Relaxed structures: I4/mmm In(110) on I4/m Hf5Te4(110)

10 cells of In(110) on 4 of Hf5Te4(110), with [1-1-3] along [001]; the film is strained by +2.0% and +1.1% in the plane and −2.6% along its normal. The learned potential PET-MAD placed the film on the substrate, for up to three pairs of terminations. DFT then relaxed up to 6 Å on each side of the interface, with the rest of the substrate held and the rest of the film rigid, and the same atoms of each slab alone.

The interface (Hf40In50Te32), relaxed in r2SCAN+rVV10:
122
Lattice="-7.5469 0 0 0 -15.0812 0 0 0 38.4" pbc="T T F"
Te -5.662 -9.242 7.015
Te -1.888 -9.242 7.015
Te -3.775 -1.701 7.015
Te -0.001 -1.701 7.015
Hf -5.664 -14.652 7.433
Hf -1.891 -14.652 7.433
Hf -3.777 -7.111 7.433
Hf -0.004 -7.111 7.433
Te -3.774 -12.519 7.734
Te -0.001 -12.519 7.734
Te -5.661 -4.979 7.734
Te -1.887 -4.979 7.734
Hf -3.774 -9.988 9.117
Hf 0 -9.988 9.117
Hf -5.66 -2.447 9.117
Hf -1.887 -2.447 9.117
Hf -5.664 -7.547 9.626
Hf -1.891 -7.547 9.626
Hf -3.777 -0.007 9.626
Hf -0.004 -0.007 9.626
Hf -5.66 -12.655 9.985
Hf -1.887 -12.655 9.985
Hf -3.773 -5.115 9.985
Hf 0 -5.115 9.985
Te -5.66 -10.077 11.337
Te -1.887 -10.077 11.337
Te -3.773 -2.537 11.337
Te 0 -2.537 11.337
Hf -3.773 -7.977 12.004
Hf 0 -7.977 12.004
Hf -5.66 -0.436 12.004
Hf -1.887 -0.436 12.004
Te -3.774 -13.32 12.113
Te 0 -13.32 12.113
Te -5.66 -5.779 12.113
Te -1.887 -5.779 12.113
Te -3.773 -9.302 14.58
Te 0 -9.302 14.58
Te -5.66 -1.761 14.58
Te -1.887 -1.761 14.58
Hf -3.773 -14.645 14.689
Hf 0 -14.645 14.689
Hf -5.66 -7.104 14.689
Hf -1.887 -7.104 14.689
Te -5.658 -12.533 15.319
Te -1.877 -12.538 15.309
Te -7.544 -5.003 15.336
Te -3.78 -5.008 15.343
Hf -5.655 -9.966 16.69
Hf -1.88 -9.974 16.687
Hf -3.793 -2.425 16.692
Hf -0.002 -2.417 16.673
Hf -3.764 -7.531 17.142
Hf -0.003 -7.543 17.144
Hf -5.639 -0.003 17.117
Hf -1.917 0 17.112
Hf -7.545 -12.624 17.498
Hf -3.754 -12.595 17.485
Hf -5.671 -5.088 17.529
Hf -1.878 -5.076 17.508
Te -1.892 -2.501 18.84
Te -7.536 -10.075 18.885
Te -3.763 -10.025 18.874
Te -5.688 -2.513 18.884
Te -1.926 -13.354 19.582
Te -5.598 -13.318 19.572
Te -0.028 -5.776 19.634
Te -3.742 -5.748 19.606
Hf -7.531 -0.411 19.596
Hf -5.655 -8.003 19.707
Hf -1.857 -8.044 19.779
Hf -3.804 -0.554 19.898
In -2.076 -10.502 21.933
In -4.169 -3.143 21.935
In -5.213 -10.769 21.996
In -1.508 -1.503 21.985
In -7.332 -8.429 22.168
In -3.822 -7.811 22.229
In -0.014 -12.824 22.28
In -6.07 -0.634 22.272
In -3.414 -14.161 22.532
In -6.002 -5.578 22.559
In -1.19 -4.27 22.928
In -3.561 -5.455 24.312
In -5.425 -13.241 24.537
In -2.206 -12.172 24.543
In -0.739 -6.971 24.517
In -0.732 -14.995 24.614
In -6.993 -10.318 24.592
In -6.608 -2.762 24.57
In -3.495 -1.723 24.703
In -3.67 -9.293 24.781
In -2.94 -14.454 26.937
In -7.468 -12.945 26.937
In -4.449 -11.437 26.937
In -1.431 -9.929 26.937
In -5.959 -8.421 26.937
In -2.94 -6.913 26.937
In -7.468 -5.405 26.937
In -4.449 -3.897 26.937
In -1.431 -2.389 26.937
In -5.959 -0.88 26.937
In -5.203 -13.707 29.211
In -2.185 -12.199 29.211
In -6.713 -10.691 29.211
In -3.694 -9.182 29.211
In -0.675 -7.674 29.211
In -5.203 -6.166 29.211
In -2.185 -4.658 29.211
In -6.713 -3.15 29.211
In -3.694 -1.642 29.211
In -0.675 -0.134 29.211
In -2.939 -14.455 31.508
In -7.467 -12.947 31.508
In -4.449 -11.439 31.508
In -1.43 -9.931 31.508
In -5.958 -8.423 31.508
In -2.939 -6.915 31.508
In -7.467 -5.407 31.508
In -4.449 -3.899 31.508
In -1.43 -2.39 31.508
In -5.958 -0.882 31.508

The strained slab of I4/mmm In(110) alone (In50), relaxed in r2SCAN+rVV10:
50
Lattice="-7.5469 0 0 0 -15.0812 0 0 0 22.4" pbc="T T F"
In -2.896 -14.307 6.572
In -7.424 -12.799 6.572
In -4.406 -11.291 6.572
In -1.387 -9.783 6.572
In -5.915 -8.275 6.572
In -2.896 -6.766 6.572
In -7.424 -5.258 6.572
In -4.406 -3.75 6.572
In -1.387 -2.242 6.572
In -5.915 -0.734 6.572
In -0.632 -15.062 8.881
In -5.161 -13.554 8.881
In -2.142 -12.046 8.881
In -6.67 -10.538 8.881
In -3.651 -9.03 8.881
In -0.632 -7.521 8.881
In -5.161 -6.013 8.881
In -2.142 -4.505 8.881
In -6.67 -2.997 8.881
In -3.651 -1.489 8.881
In -2.896 -14.308 11.2
In -7.424 -12.8 11.2
In -4.405 -11.292 11.2
In -1.386 -9.784 11.2
In -5.915 -8.276 11.2
In -2.896 -6.768 11.2
In -7.424 -5.26 11.2
In -4.405 -3.752 11.2
In -1.386 -2.243 11.2
In -5.915 -0.735 11.2
In -0.631 -15.07 13.474
In -5.159 -13.562 13.474
In -2.14 -12.053 13.474
In -6.668 -10.545 13.474
In -3.65 -9.037 13.474
In -0.631 -7.529 13.474
In -5.159 -6.021 13.474
In -2.14 -4.513 13.474
In -6.668 -3.005 13.474
In -3.65 -1.497 13.474
In -2.895 -14.31 15.771
In -7.423 -12.802 15.771
In -4.404 -11.294 15.771
In -1.385 -9.786 15.771
In -5.914 -8.278 15.771
In -2.895 -6.77 15.771
In -7.423 -5.261 15.771
In -4.404 -3.753 15.771
In -1.385 -2.245 15.771
In -5.914 -0.737 15.771
